Relaxed surfaces of Ti3Zn3O (Fd-3m)

Miller indices refer to the conventional cell with roughly a = 11.4 Å. A slab's termination, or an adsorbate's site, needn't be the most stable one. Unless it was free, the lattice is the bulk crystal's, which may come from another functional.

A (211) slab (20 O, 60 Ti and 60 Zn atoms), relaxed in r2SCAN with the first 52 atoms held:
140
Lattice="8.0595 0 0 0 19.7416 0 0 0 26.3329" pbc="T T F"
Ti 4.591 1.281 11.164
Ti 7.498 1.281 11.164
Zn 4.686 7.958 11.219
Zn 7.403 7.958 11.219
Zn 2.015 14.538 11.245
Ti 4.591 16.087 11.164
Ti 7.498 16.087 11.164
Ti 2.015 2.926 11.355
Ti 2.015 7.862 11.355
Zn 2.015 0 12.003
O 6.045 0 12.003
Zn 6.045 5.74 12.003
O 2.015 9.871 12.003
Zn 6.045 9.871 12.003
Zn 6.045 14.002 12.003
Ti 2.015 11.88 12.652
Ti 2.015 16.815 12.652
Ti 4.591 3.654 12.842
Ti 7.498 3.654 12.842
Zn 2.015 5.204 12.761
Zn 4.686 11.784 12.787
Zn 7.403 11.784 12.787
Ti 4.591 18.46 12.842
Ti 7.498 18.46 12.842
Zn 0 6.581 13.166
Zn 4.03 6.581 13.166
O 0 16.451 13.166
O 4.03 16.451 13.166
Zn 0.657 1.377 13.546
Zn 3.373 1.377 13.546
Ti 0.562 9.507 13.491
Ti 3.468 9.507 13.491
Ti 0.562 14.442 13.491
Ti 3.468 14.442 13.491
Zn 6.045 7.958 13.571
Ti 6.045 1.281 13.681
Ti 6.045 16.087 13.681
Zn 2.015 3.29 14.33
O 6.045 3.29 14.33
Zn 2.015 7.421 14.33
O 2.015 13.161 14.33
Zn 6.045 13.161 14.33
Zn 2.015 18.901 14.33
Ti 6.045 5.299 14.978
Ti 6.045 10.235 14.978
Zn 0.657 5.204 15.114
Zn 3.373 5.204 15.114
Zn 6.045 18.365 15.088
Ti 0.562 11.88 15.169
Ti 3.468 11.88 15.169
Ti 0.562 16.815 15.169
Ti 3.468 16.815 15.169
Zn 6.045 18.859 7.39
Zn 6.045 3.455 7.633
O 2.015 3.45 7.685
Zn 4.679 5.443 8.024
Zn 7.41 5.443 8.024
Ti 2.015 5.309 8.116
Zn 2.015 18.383 8.07
Ti 2.015 10.019 8.289
Ti 4.591 11.816 8.364
Ti 7.498 11.816 8.364
Ti 4.564 16.889 8.369
Ti 7.525 16.889 8.369
Zn 4.06 0.026 8.524
Zn 8.029 0.026 8.524
O 4.075 9.793 8.459
O 8.015 9.793 8.459
Zn 0.623 14.434 8.671
Zn 3.406 14.434 8.671
Zn 6.045 1.391 8.844
Ti 0.56 2.962 8.842
Ti 3.47 2.962 8.842
Ti 0.536 7.834 8.883
Ti 3.494 7.834 8.883
Ti 6.045 9.51 9.107
Ti 6.045 14.313 9.149
Zn 2.015 12.375 9.416
Zn 6.045 6.72 9.563
Zn 2.015 16.369 9.588
Zn 2.015 0.831 9.685
O 2.015 6.604 9.692
O 6.045 16.4 9.701
Ti 6.045 3.641 10.389
Ti 6.045 18.413 10.362
Ti 0.521 5.33 10.493
Ti 3.508 5.33 10.493
Ti 0.538 10.28 10.545
Ti 3.492 10.28 10.545
Zn 6.045 11.789 10.493
Zn 0.672 18.335 10.468
Zn 3.357 18.335 10.468
O 0.006 3.295 10.827
O 4.024 3.295 10.827
Zn 0.05 13.155 10.837
Zn 3.98 13.155 10.837
O 4.038 9.865 15.474
O 8.051 9.865 15.474
Zn 0.015 19.708 15.526
Zn 4.015 19.708 15.526
Zn 2.015 1.406 15.841
Ti 4.561 2.914 15.792
Ti 7.528 2.914 15.792
Ti 4.553 7.832 15.789
Ti 7.536 7.832 15.789
Zn 4.689 14.541 15.868
Zn 7.401 14.541 15.868
Ti 2.015 9.518 15.966
Ti 2.015 14.493 15.951
Zn 6.045 0.848 16.598
O 6.045 6.581 16.615
O 2.015 16.507 16.625
Zn 6.045 12.319 16.673
Zn 6.045 16.497 16.692
Zn 2.015 6.416 16.85
Ti 2.015 3.645 17.223
Ti 4.6 5.303 17.431
Ti 7.489 5.303 17.431
Ti 4.582 10.229 17.446
Ti 7.507 10.229 17.446
Zn 2.015 11.657 17.548
Ti 2.015 18.531 17.476
Zn 4.711 18.444 17.635
Zn 7.378 18.444 17.635
Zn 0.044 13.112 17.817
Zn 3.986 13.112 17.817
O 0.026 3.365 17.871
O 4.004 3.365 17.871
Ti 0.536 15.996 17.943
Ti 3.494 15.996 17.943
Ti 0.535 1.344 18.06
Ti 3.494 1.344 18.06
Ti 6.045 7.981 18.125
Ti 6.045 3.035 18.176
Zn 0.7 7.99 18.194
Zn 3.33 7.99 18.194
Zn 6.045 14.498 18.258
O 2.015 0.31 18.691
Zn 2.015 14.012 18.939
Zn 6.045 0.557 19.066

A (110) slab (12 O, 36 Ti and 36 Zn atoms), relaxed in r2SCAN with the first 28 atoms held:
84
Lattice="8.0595 0 0 0 11.3978 0 0 0 25.4311" pbc="T T F"
Zn 2.015 5.235 11.38
Zn 6.045 6.163 11.38
Ti 4.591 1.425 11.475
Ti 7.498 1.425 11.475
Ti 0.562 9.973 11.475
Ti 3.468 9.973 11.475
Zn 2.015 2.849 12.036
O 6.045 2.849 12.036
O 2.015 8.548 12.036
Zn 6.045 8.548 12.036
Ti 4.591 4.274 12.598
Ti 7.498 4.274 12.598
Ti 0.562 7.124 12.598
Ti 3.468 7.124 12.598
Zn 2.015 0.464 12.693
Zn 6.045 10.933 12.693
Zn 0 0 14.051
Zn 4.03 0 14.051
Ti 6.045 2.219 14.051
Zn 0.657 2.385 14.051
Zn 3.373 2.385 14.051
Ti 2.015 5.068 14.051
O 0 5.699 14.051
O 4.03 5.699 14.051
Ti 6.045 6.329 14.051
Zn 4.686 9.013 14.051
Zn 7.403 9.013 14.051
Ti 2.015 9.179 14.051
Zn 2.015 0.528 7.344
Zn 6.045 10.87 7.344
Ti 4.492 4.146 7.755
Ti 7.598 4.146 7.755
Ti 0.462 7.251 7.755
Ti 3.568 7.251 7.755
Zn 2.015 2.808 7.881
O 6.045 2.816 7.903
O 2.015 8.582 7.903
Zn 6.045 8.59 7.881
Zn 2.015 5.227 8.46
Zn 6.045 6.171 8.46
Ti 4.62 1.426 8.578
Ti 7.469 1.426 8.578
Ti 0.59 9.972 8.578
Ti 3.44 9.972 8.578
O 0 0 10.023
O 4.03 0 10.023
Ti 2.015 0.579 9.991
Zn 0.683 3.298 10.018
Zn 3.347 3.298 10.018
Ti 6.045 3.534 9.979
Zn 0 5.699 10.025
Zn 4.03 5.699 10.025
Ti 2.015 7.864 9.979
Zn 4.712 8.1 10.018
Zn 7.377 8.1 10.018
Ti 6.045 10.819 9.991
Zn 2.015 0.452 15.398
Zn 6.045 10.946 15.398
Ti 4.601 4.285 15.494
Ti 7.488 4.285 15.494
Ti 0.572 7.113 15.494
Ti 3.458 7.113 15.494
O 6.045 2.841 16.018
O 2.015 8.557 16.018
Zn 2.015 2.833 16.1
Zn 6.045 8.564 16.1
Ti 4.572 1.446 16.688
Ti 7.517 1.446 16.688
Zn 2.015 5.228 16.743
Zn 6.045 6.17 16.743
Ti 0.543 9.951 16.688
Ti 3.487 9.951 16.688
O 0 0 17.938
O 4.03 0 17.938
Ti 6.045 3.574 17.921
Ti 2.015 7.824 17.921
Ti 2.015 0.608 18.011
Zn 0 5.699 18.029
Zn 4.03 5.699 18.029
Ti 6.045 10.79 18.011
Zn 0.689 3.309 18.176
Zn 3.341 3.309 18.176
Zn 4.719 8.089 18.176
Zn 7.371 8.089 18.176

A (511) slab (20 O, 60 Ti and 60 Zn atoms), relaxed in r2SCAN with the first 46 atoms held:
140
Lattice="8.0595 0 0 -4.0297 20.9391 0 0 0 25.3873" pbc="T T F"
Ti 2.015 0.604 10.699
Zn -0.657 4.78 10.742
Zn 4.686 4.78 10.742
Zn -2.015 11.751 10.717
Ti -3.468 18.848 10.762
Ti -0.562 18.848 10.762
Ti 2.015 17.233 11.13
Ti 0.562 10.317 11.31
Ti 3.468 10.317 11.31
Zn -2.015 14.364 11.457
O 2.015 6.592 11.737
Zn 6.045 6.592 11.737
O 0 17.062 11.737
O 4.03 17.062 11.737
Zn 2.015 19.759 12.017
Ti 0.562 2.867 12.164
Ti 3.468 2.867 12.164
Ti -2.015 16.89 12.344
Zn -0.657 8.404 12.732
Zn 4.686 8.404 12.732
Ti 0.562 15.275 12.712
Ti 3.468 15.275 12.712
Zn 0 0 12.834
Zn 4.03 0 12.834
Zn 6.045 1.433 12.757
Zn -2.015 10.47 12.834
O 2.015 10.47 12.834
Ti 2.015 12.58 12.776
Ti 2.015 8.359 12.892
Zn -0.657 12.535 12.935
Zn 4.686 12.535 12.935
Zn -2.015 19.506 12.911
Ti 0.562 5.664 12.955
Ti 3.468 5.664 12.955
Ti 6.045 4.049 13.324
Ti 0.562 18.072 13.503
Ti 3.468 18.072 13.503
Zn 2.015 1.18 13.65
O 0 3.878 13.931
O 4.03 3.878 13.931
Zn -2.015 14.347 13.931
O 2.015 14.347 13.931
Zn 6.045 6.575 14.211
Ti 0.562 10.622 14.358
Ti 3.468 10.622 14.358
Ti 2.015 3.706 14.537
Zn 2.015 11.541 7.457
Zn 2.015 4.401 7.648
O -0.186 1.277 7.653
O 4.216 1.277 7.653
O -2.015 12.101 7.714
Ti -0.406 8.342 7.936
Ti 4.435 8.342 7.936
Zn 2.015 6.987 8.083
Ti 6.045 1.396 8.2
Zn 0.739 13.795 8.259
Zn 3.29 13.795 8.259
Zn 0.045 5.522 8.441
Zn 3.985 5.522 8.441
Ti -3.433 20.641 8.395
Ti -0.596 20.641 8.395
Zn 6.045 4.054 8.47
Ti -0.567 11.158 8.521
Ti 4.596 11.158 8.521
Zn 2.015 15.993 8.501
Ti -2.015 17.904 8.535
Zn 0.674 18.071 8.466
Zn 3.356 18.071 8.466
Ti -2.015 13.817 8.643
O -2.015 15.875 8.629
Ti 0.563 2.536 9.001
Ti 3.466 2.536 9.001
Ti 2.015 9.438 9.054
Zn 6.045 6.642 9.208
Zn 2.015 19.848 9.435
O -0.01 9.352 9.599
O 4.04 9.352 9.599
O -2.015 19.719 9.588
Zn 2.015 12.01 9.892
Ti -0.49 16.032 9.925
Ti 4.519 16.032 9.925
Ti 6.045 9.171 10.176
Ti 0.566 7.485 10.477
Ti 3.464 7.485 10.477
Zn 4.679 0.651 10.594
Zn 7.41 0.651 10.594
O 2.015 2.724 10.602
Zn 6.045 2.73 10.638
Zn -0.007 13.192 10.611
Zn 4.037 13.192 10.611
Zn 2.015 14.619 10.576
Ti 2.015 4.802 10.651
Ti 4.555 2.078 14.908
Ti 7.534 2.078 14.908
Zn 6.045 9.16 14.941
Ti 2.015 20.316 14.92
Zn 0.046 7.77 15.007
Zn 3.984 7.77 15.007
Zn -0.638 16.13 14.96
Zn 4.667 16.13 14.96
Ti 2.015 16.153 15.049
Zn -2.015 18.169 14.989
O 2.015 18.243 15.039
Zn 2.015 6.315 15.09
Zn -3.372 20.272 15.1
Zn -0.658 20.272 15.1
Ti 0.567 13.463 15.183
Ti 3.463 13.463 15.183
Ti -2.015 11.779 15.452
Ti -0.501 4.906 15.729
Ti 4.53 4.906 15.729
O 6.045 1.182 16.042
Zn 2.015 8.96 16.018
O -0.026 11.607 16.049
O 4.056 11.607 16.049
Zn 2.015 1.092 16.246
Zn -2.015 14.317 16.451
Ti 2.015 11.51 16.597
Ti 0.502 18.366 16.567
Ti 3.528 18.366 16.567
O 6.045 5.04 17.02
Ti 6.045 7.102 16.951
Ti 6.045 2.995 17.098
Ti -0.552 9.76 17.055
Ti 4.581 9.76 17.055
Ti 4.595 0.31 17.214
Ti 7.494 0.31 17.214
Zn 0.685 2.884 17.206
Zn 3.345 2.884 17.206
Zn 2.015 4.989 17.189
Zn 0.054 15.41 17.274
Zn 3.975 15.41 17.274
Zn -2.015 16.905 17.261
Zn 0.689 7.177 17.399
Zn 3.34 7.177 17.399
Ti -2.015 19.519 17.403
Zn 2.015 13.939 17.608
Ti -0.491 12.573 17.727
Ti 4.521 12.573 17.727
Zn 2.015 16.656 18.039

A (111) slab (8 O, 24 Ti and 24 Zn atoms), relaxed in r2SCAN with the first 21 atoms held:
56
Lattice="8.0595 0 0 -4.0297 6.9797 0 0 0 26.3118" pbc="T T F"
Zn 0 0 11.004
Zn 4.03 0 11.004
Zn -2.015 3.49 11.004
O 2.015 3.49 11.004
Zn 6.045 1.163 11.845
Ti 0.562 2.651 12.285
Ti 3.468 2.651 12.285
Ti 2.015 5.168 12.285
Zn 2.015 0.405 12.381
Zn -0.657 5.032 12.381
Zn 4.686 5.032 12.381
Ti 4.591 0.324 13.931
Ti 7.498 0.324 13.931
Ti 6.045 2.841 13.931
O 0 2.327 14.295
O 4.03 2.327 14.295
Zn -2.015 5.816 14.295
O 2.015 5.816 14.295
Ti 2.015 1.812 14.658
Ti 0.562 4.329 14.658
Ti 3.468 4.329 14.658
Zn 6.045 1.163 7.381
Ti 0.599 2.673 7.478
Ti 3.43 2.673 7.478
Ti 2.015 5.124 7.478
O 2.015 1.142 7.642
O -0.019 4.664 7.642
O 4.049 4.664 7.642
Ti -2.015 4.139 8.122
Ti -3.467 6.655 8.122
Ti -0.562 6.655 8.122
Zn -0.699 1.923 9.559
Zn 4.729 1.923 9.559
Zn 2.015 6.624 9.559
Ti 2.015 1.788 9.744
Ti 0.541 4.341 9.744
Ti 3.488 4.341 9.744
Zn -2.015 5.816 10.155
Zn -2.015 4.241 16.199
Zn -3.379 6.604 16.199
Zn -0.65 6.604 16.199
Ti -0.556 2.006 16.325
Ti 4.586 2.006 16.325
Ti 2.015 6.459 16.325
Zn 2.015 3.49 16.75
O 6.045 1.163 17.549
Zn 2.015 1.157 17.598
Zn -0.005 4.656 17.598
Zn 4.035 4.656 17.598
Zn -2.015 5.816 18.496
Ti 4.566 0.31 18.71
Ti 7.523 0.31 18.71
Ti 6.045 2.87 18.71
Zn 0.66 2.708 19.06
Zn 3.369 2.708 19.06
Zn 2.015 5.054 19.06

A (211) slab (20 O, 60 Ti and 60 Zn atoms), relaxed in r2SCAN with the first 47 atoms held:
140
Lattice="8.0595 0 0 0 19.7416 0 0 0 25.6843" pbc="T T F"
O 2.015 0 11.355
Zn 6.045 0 11.355
Zn 2.015 5.74 11.355
Zn 2.015 9.871 11.355
O 6.045 9.871 11.355
Zn 2.015 14.002 11.355
Ti 6.045 11.88 12.003
Ti 6.045 16.815 12.003
Zn 6.045 5.204 12.113
Zn 0.657 11.784 12.139
Zn 3.373 11.784 12.139
Ti 0.562 3.654 12.194
Ti 3.468 3.654 12.194
Ti 0.562 18.46 12.194
Ti 3.468 18.46 12.194
Zn 0 6.581 12.518
Zn 4.03 6.581 12.518
O 0 16.451 12.518
O 4.03 16.451 12.518
Ti 4.591 9.507 12.842
Ti 7.498 9.507 12.842
Ti 4.591 14.442 12.842
Ti 7.498 14.442 12.842
Zn 4.686 1.377 12.897
Zn 7.403 1.377 12.897
Zn 2.015 7.958 12.923
Ti 2.015 1.281 13.033
Ti 2.015 16.087 13.033
O 2.015 3.29 13.681
Zn 6.045 3.29 13.681
Zn 6.045 7.421 13.681
Zn 2.015 13.161 13.681
O 6.045 13.161 13.681
Zn 6.045 18.901 13.681
Ti 2.015 5.299 14.33
Ti 2.015 10.235 14.33
Zn 2.015 18.365 14.439
Zn 4.686 5.204 14.465
Zn 7.403 5.204 14.465
Ti 4.591 11.88 14.52
Ti 7.498 11.88 14.52
Ti 4.591 16.815 14.52
Ti 7.498 16.815 14.52
Zn 0 0 14.844
Zn 4.03 0 14.844
O 0 9.871 14.844
O 4.03 9.871 14.844
Zn 6.045 18.419 7.372
Zn 0.699 5.155 7.484
Zn 3.331 5.155 7.484
Ti 6.045 5.142 7.578
Ti 6.045 9.986 7.652
Ti 0.56 11.792 7.715
Ti 3.469 11.792 7.715
Ti 0.525 16.853 7.733
Ti 3.504 16.853 7.733
O 0.048 9.768 7.816
O 3.982 9.768 7.816
Zn 0.2 19.639 7.887
Zn 3.829 19.639 7.887
Zn 4.663 14.417 8.014
Zn 7.427 14.417 8.014
Zn 2.015 1.513 8.183
Ti 4.577 2.905 8.226
Ti 7.512 2.905 8.226
Ti 4.576 7.799 8.25
Ti 7.513 7.799 8.25
Ti 2.015 9.494 8.461
Ti 2.015 14.325 8.455
Zn 2.015 6.713 8.839
Zn 6.045 12.353 8.764
Zn 6.045 16.368 8.91
Zn 6.045 0.803 8.953
O 6.045 6.574 9.074
O 2.015 16.411 9.051
Ti 2.015 3.648 9.71
Ti 2.015 18.411 9.725
Zn 2.015 11.792 9.841
Zn 4.715 18.322 9.822
Zn 7.374 18.322 9.822
Ti 4.543 5.327 9.892
Ti 7.546 5.327 9.892
Ti 4.556 10.269 9.9
Ti 7.533 10.269 9.9
O 4.033 3.295 10.209
O 8.056 3.295 10.209
Zn 4.085 13.151 10.186
Zn 8.004 13.151 10.186
Ti 0.575 1.277 10.468
Ti 3.455 1.277 10.468
Ti 0.553 16.058 10.491
Ti 3.477 16.058 10.491
Zn 0.672 7.948 10.567
Zn 3.358 7.948 10.567
Zn 6.045 14.553 10.593
Ti 6.045 2.952 10.661
Ti 6.045 7.895 10.697
Ti 0.535 2.897 15.122
Ti 3.495 2.897 15.122
Zn 6.045 1.414 15.205
Ti 0.525 7.826 15.213
Ti 3.505 7.826 15.213
Zn 0.663 14.551 15.212
Zn 3.367 14.551 15.212
Ti 6.045 9.506 15.309
Ti 6.045 14.472 15.324
Zn 2.015 0.829 15.941
O 2.015 6.526 16.026
Zn 6.045 6.618 15.974
Zn 2.015 12.328 15.993
Zn 2.015 16.498 16.031
O 6.045 16.493 15.97
Ti 6.045 3.652 16.672
Ti 0.519 5.259 16.835
Ti 3.51 5.259 16.835
Ti 0.563 10.208 16.827
Ti 3.466 10.208 16.827
Zn 6.045 11.768 16.839
Ti 6.045 18.511 16.826
Zn 0.675 18.44 16.947
Zn 3.355 18.44 16.947
O 0.016 3.277 17.176
O 4.013 3.277 17.176
Zn 4.052 13.123 17.169
Zn 8.037 13.123 17.169
Ti 4.562 15.998 17.295
Ti 7.527 15.998 17.295
Ti 4.566 1.295 17.413
Ti 7.523 1.295 17.413
Ti 2.015 2.995 17.506
Ti 2.015 7.858 17.579
Zn 2.015 14.52 17.61
Zn 4.65 7.733 17.712
Zn 7.44 7.733 17.712
O 2.015 9.717 17.988
O 6.045 0.267 18.054
Zn 6.045 9.698 18.053
Zn 6.045 5.75 18.344
Zn 6.045 14.026 18.292
Zn 2.015 0.521 18.411

A (311) slab (12 O, 36 Ti and 36 Zn atoms), relaxed in r2SCAN with the first 31 atoms held:
84
Lattice="8.0595 0 0 -4.0297 13.3651 0 0 0 26.0089" pbc="T T F"
Zn 2.015 5.864 11.627
Ti 0.562 10.228 11.596
Ti 3.468 10.228 11.596
Zn 2.015 0.608 11.786
O 6.045 0.608 11.786
Zn 0 7.29 11.786
Zn 4.03 7.29 11.786
Zn -2.015 8.717 11.945
Ti -0.562 4.352 11.976
Ti 4.591 4.352 11.976
Zn 2.015 8.321 12.785
Ti 0.562 12.857 12.835
Ti 3.468 12.857 12.835
Ti -2.015 11.204 12.934
Zn 0.657 2.232 13.065
Zn 3.373 2.232 13.065
Ti 6.045 2.161 13.215
Zn 2.015 4.253 13.504
O 6.045 4.253 13.504
O 0 10.935 13.504
O 4.03 10.935 13.504
Ti 6.045 6.344 13.793
Zn 0.657 6.273 13.943
Zn 3.373 6.273 13.943
Ti 2.015 10.666 14.074
Zn 2.015 0.185 14.223
Ti -0.562 9.013 14.173
Ti 4.591 9.013 14.173
Ti -0.562 4.153 15.032
Ti 4.591 4.153 15.032
Zn 2.015 13.154 15.063
Zn 2.015 12.339 7.373
Zn -2.015 11.984 8.143
Zn 4.081 0.067 8.335
Zn 8.008 0.067 8.335
Zn 6.045 1.576 8.28
Ti 0.501 2.962 8.332
Ti 3.528 2.962 8.332
Ti 0.534 10.574 8.696
Ti 3.496 10.574 8.696
Zn 2.015 1.055 9.318
Ti 0.555 5.603 9.431
Ti 3.475 5.603 9.431
Zn -0.63 8.212 9.457
Zn 4.659 8.212 9.457
Ti 6.045 3.839 9.627
Ti 2.015 8.153 9.925
Zn -2.015 10.269 10.011
O 0.023 3.645 10.148
O 4.006 3.645 10.148
O 2.015 10.297 10.088
Ti 2.015 12.375 10.426
Zn -3.368 12.345 10.503
Zn -0.662 12.345 10.503
Zn 6.045 6.307 10.586
Ti 4.593 1.678 10.691
Ti 7.496 1.678 10.691
Ti 2.015 3.38 10.71
Zn 0.008 1.196 15.234
Zn 4.021 1.196 15.234
O -2.015 7.912 15.248
Zn 2.015 2.659 15.313
Zn 2.015 7.741 15.416
Ti -0.499 11.664 15.466
Ti 4.529 11.664 15.466
Zn 6.045 2.266 16.132
Ti -0.575 6.774 16.234
Ti 4.605 6.774 16.234
Ti 2.015 5.084 16.315
Ti -2.015 9.572 16.52
Zn 0.676 9.414 16.561
Zn 3.354 9.414 16.561
O -2.015 11.605 16.772
Zn 2.015 11.476 16.898
O 0.018 4.921 16.996
O 4.012 4.921 16.996
Ti 2.015 0.291 17.114
Ti 6.045 4.632 17.37
Zn 4.758 0.26 17.454
Zn 7.331 0.26 17.454
Ti 0.543 2.923 17.51
Ti 3.487 2.923 17.51
O 2.015 1.946 18.24
Zn 6.045 2.306 18.611

A (331) slab (16 O, 48 Ti and 48 Zn atoms), relaxed in r2SCAN with the first 44 atoms held:
112
Lattice="8.0595 0 0 4.0297 17.5652 0 0 0 24.5437" pbc="T T F"
Zn 2.015 5.708 10.202
Zn 10.074 17.425 10.231
Ti 6.045 11.405 10.254
Ti 2.015 8.631 10.908
Zn 4.686 8.793 10.87
Zn 7.403 8.793 10.87
Ti 4.591 1.978 10.983
Ti 7.498 1.978 10.983
Ti 4.591 13.738 11.197
Ti 7.498 13.738 11.197
Zn 4.03 6.471 11.417
Zn 8.059 6.471 11.417
O 6.045 15.254 11.417
Zn 10.074 15.254 11.417
Ti 4.591 16.77 11.637
Ti 7.498 16.77 11.637
Ti 6.045 4.312 11.926
Ti 3.468 10.965 11.851
Ti 8.621 10.965 11.851
Zn 3.373 4.15 11.964
Zn 8.716 4.15 11.964
Ti 2.015 1.538 12.58
Zn 6.045 7.235 12.632
Zn 10.074 13.083 12.603
O 4.03 0.924 12.724
O 8.059 0.924 12.724
Zn 6.045 9.707 12.724
O 10.074 9.707 12.724
Zn 2.015 6.331 12.845
Zn 6.045 12.179 12.816
Ti 6.045 0.311 12.869
Ti 6.045 15.103 13.523
Zn 8.716 15.264 13.485
Zn 11.432 15.264 13.485
Ti 3.468 8.449 13.598
Ti 8.621 8.449 13.598
Ti 4.591 2.645 13.812
Ti 7.498 2.645 13.812
Zn 2.015 4.16 14.032
O 6.045 4.16 14.032
Zn 4.03 12.943 14.032
Zn 8.059 12.943 14.032
Ti 4.591 5.676 14.252
Ti 7.498 5.676 14.252
Zn 10.074 11.919 7.424
Zn 2.015 0.345 7.472
Ti 6.045 6.026 7.526
O 4.027 5.745 7.607
O 8.062 5.745 7.607
Zn 10.074 14.289 7.55
Zn 10.074 16.789 7.601
Ti 2.015 4.999 7.723
Zn 6.045 10.813 7.7
O 6.045 14.146 7.803
Zn 0.667 2.451 8.057
Zn 3.362 2.451 8.057
Ti 4.608 13.043 8.43
Ti 7.481 13.043 8.43
Ti 6.045 2.101 8.478
Zn 6.045 8.602 8.546
Ti 3.463 7.299 8.723
Ti 8.626 7.299 8.723
O 2.015 8.78 8.733
Zn 4.045 0.103 8.805
Zn 8.045 0.103 8.805
Ti 3.457 10.247 9.026
Ti 8.632 10.247 9.026
Ti 4.544 4.511 9.216
Ti 7.546 4.511 9.216
Ti 6.045 15.422 9.27
Zn 8.703 15.281 9.38
Zn 11.445 15.281 9.38
Ti 10.074 12.573 9.912
Zn 6.045 6.621 10.036
Zn 2.015 0.776 10.077
Zn 2.015 3.233 10.062
O 6.045 3.276 10.126
O 4.027 11.993 10.12
O 8.062 11.993 10.12
Ti 4.601 17.437 14.449
Ti 7.488 17.437 14.449
Zn 4.727 10.612 14.596
Zn 7.362 10.612 14.596
Ti 10.074 10.825 14.587
Ti 6.045 8.046 15.149
Zn 2.015 2.009 15.237
O 4.047 7.4 15.309
O 8.042 7.4 15.309
O 6.045 16.174 15.264
Zn 10.074 16.248 15.294
Zn 6.045 1.135 15.48
Ti 2.015 6.736 15.457
Zn 10.074 13.72 15.506
Zn 6.045 12.739 15.709
Ti 6.045 4.038 16.146
Ti 4.538 14.984 16.085
Ti 7.552 14.984 16.085
Zn 3.296 4.226 16.215
Zn 8.794 4.226 16.215
Ti 3.413 9.085 16.331
Ti 8.676 9.085 16.331
Zn 4.018 1.908 16.608
Zn 8.071 1.908 16.608
Ti 3.569 11.886 16.623
Ti 8.521 11.886 16.623
Zn 6.045 10.225 16.824
O 10.074 10.544 16.79
Ti 4.678 6.356 16.923
Ti 7.412 6.356 16.923
Ti 6.045 17.251 17
Zn 8.704 17.144 17.201
Zn 11.445 17.144 17.201

A (210) slab (20 O, 60 Ti and 60 Zn atoms), relaxed in r2SCAN with the first 52 atoms held:
140
Lattice="11.3978 0 0 -5.6989 12.7431 0 0 0 27.4431" pbc="T T F"
Ti -1.425 5.171 11.528
Zn -3.314 9.543 11.602
Ti 4.274 0.992 11.737
O 2.849 2.549 11.81
Zn 8.548 2.549 11.81
O 0 8.92 11.81
Zn 5.699 8.92 11.81
Ti 1.425 4.105 11.883
Zn 3.314 8.297 12.018
Ti 1.425 12.67 12.092
Zn 6.163 2.756 12.433
Ti 0.63 7.009 12.447
Ti 7.918 7.009 12.447
Zn 6.163 11.261 12.461
Ti 1.425 1.348 12.802
Zn 3.314 5.72 12.877
Ti 1.425 9.913 13.011
O 0 5.097 13.084
Zn 5.699 5.097 13.084
Zn -2.849 11.469 13.084
O 2.849 11.469 13.084
Ti 9.973 0.282 13.158
Zn 8.084 4.474 13.292
Ti -1.425 8.847 13.366
Ti -0.63 3.186 13.722
Ti 3.48 3.186 13.722
Zn 5.235 7.438 13.736
Zn -0.464 11.677 13.707
Ti 4.274 10.268 14.077
Zn 8.084 1.897 14.151
Ti -1.425 6.09 14.285
O 0 1.274 14.359
Zn 5.699 1.274 14.359
O -2.849 7.646 14.359
Zn 2.849 7.646 14.359
Ti 7.124 9.202 14.432
Zn 3.314 0.651 14.566
Ti 1.425 5.024 14.641
Zn 6.163 3.615 15.01
Zn 0.464 7.854 14.982
Ti -5.068 12.106 14.996
Ti 2.219 12.106 14.996
Ti 7.124 6.445 15.351
Zn -2.385 10.818 15.425
Ti 1.425 2.267 15.56
O 2.849 3.823 15.633
Zn 8.548 3.823 15.633
Zn 0 10.195 15.633
O 5.699 10.195 15.633
Ti 4.274 5.379 15.706
Zn 2.385 9.571 15.841
Ti 9.973 1.201 15.915
Zn 6.229 0.991 7.404
Ti 6.312 9.379 7.564
Zn -2.451 8.272 7.718
Ti 6.921 3.736 7.829
Zn 8.531 1.05 7.975
O 2.935 1.094 8.14
Zn -0.111 7.716 8.084
Ti 4.257 2.668 8.212
Zn 2.264 6.988 8.217
O 5.552 7.682 8.15
Ti -4.22 12.437 8.196
Ti 4.366 11.441 8.402
Zn -0.471 1.461 8.515
Zn -0.5 10.131 8.482
Ti 5.036 5.805 8.612
Ti -2.19 5.819 8.736
Zn 2.422 4.512 8.895
Ti 4.319 0.005 9.063
Zn -2.837 10.246 9.13
Zn 0.047 3.837 9.248
O 5.625 3.812 9.327
Ti 4.205 8.65 9.302
O 2.913 10.248 9.272
Zn 9.025 3.182 9.355
Ti 1.477 11.723 9.385
Ti 7.101 7.57 9.519
Ti 2.145 1.899 9.877
Ti 6.363 1.861 9.875
Zn 0.431 6.138 9.883
Zn 6.197 10.403 9.925
Ti 1.438 8.996 10.143
Zn 9.033 0.635 10.37
Ti 7.101 4.803 10.46
Zn 0.009 0.021 10.569
Zn 2.828 6.343 10.553
O 8.511 6.358 10.58
O 0.027 12.719 10.571
Ti -1.443 7.893 10.655
Ti 4.237 3.783 10.805
Zn -3.301 12.095 10.777
Ti -0.597 10.796 11.113
Zn -0.473 2.359 11.187
Zn 5.22 6.576 11.174
Ti 3.514 10.852 11.199
Zn -0.47 4.026 16.257
Ti -2.167 8.279 16.255
Ti 5.066 8.306 16.295
Zn -0.459 12.553 16.261
Ti 4.249 2.607 16.626
Zn 2.382 7.011 16.663
O 5.712 6.385 16.837
Ti 4.28 11.213 16.801
Zn 2.841 0.006 16.913
Zn -0.004 6.372 16.884
O 2.828 12.727 16.872
Ti 7.122 1.56 16.989
Zn -2.377 5.735 17.076
Ti -4.29 10.106 17.197
Zn 0.463 0.207 17.594
Ti 2.128 4.472 17.565
Ti 6.379 4.509 17.56
Zn 0.537 8.732 17.67
Ti 7.142 7.388 18.013
Ti 1.416 11.55 18.004
O 5.657 2.597 18.095
Zn 9.042 3.186 18.08
O -2.826 8.928 18.074
Zn 0.056 2.531 18.169
Ti 4.321 6.351 18.346
Zn 2.981 8.843 18.252
Ti -1.378 10.51 18.376
Zn 2.424 1.857 18.529
Ti 9.263 0.567 18.679
Ti 5.028 0.701 18.821
Zn -0.467 4.917 18.954
Ti -1.492 7.635 18.955
Zn 5.287 8.912 19.059
Ti 4.283 3.715 19.222
Ti 1.569 6.588 19.228
O -0.08 11.662 19.182
O 2.953 5.242 19.326
Zn -3.278 12.151 19.336
Zn 5.814 11.329 19.42
Zn 8.518 5.303 19.483
Ti 6.94 2.736 19.636
Zn 3.487 10.822 19.624
Ti -3.501 9.525 19.858
Zn 6.224 5.454 20.047
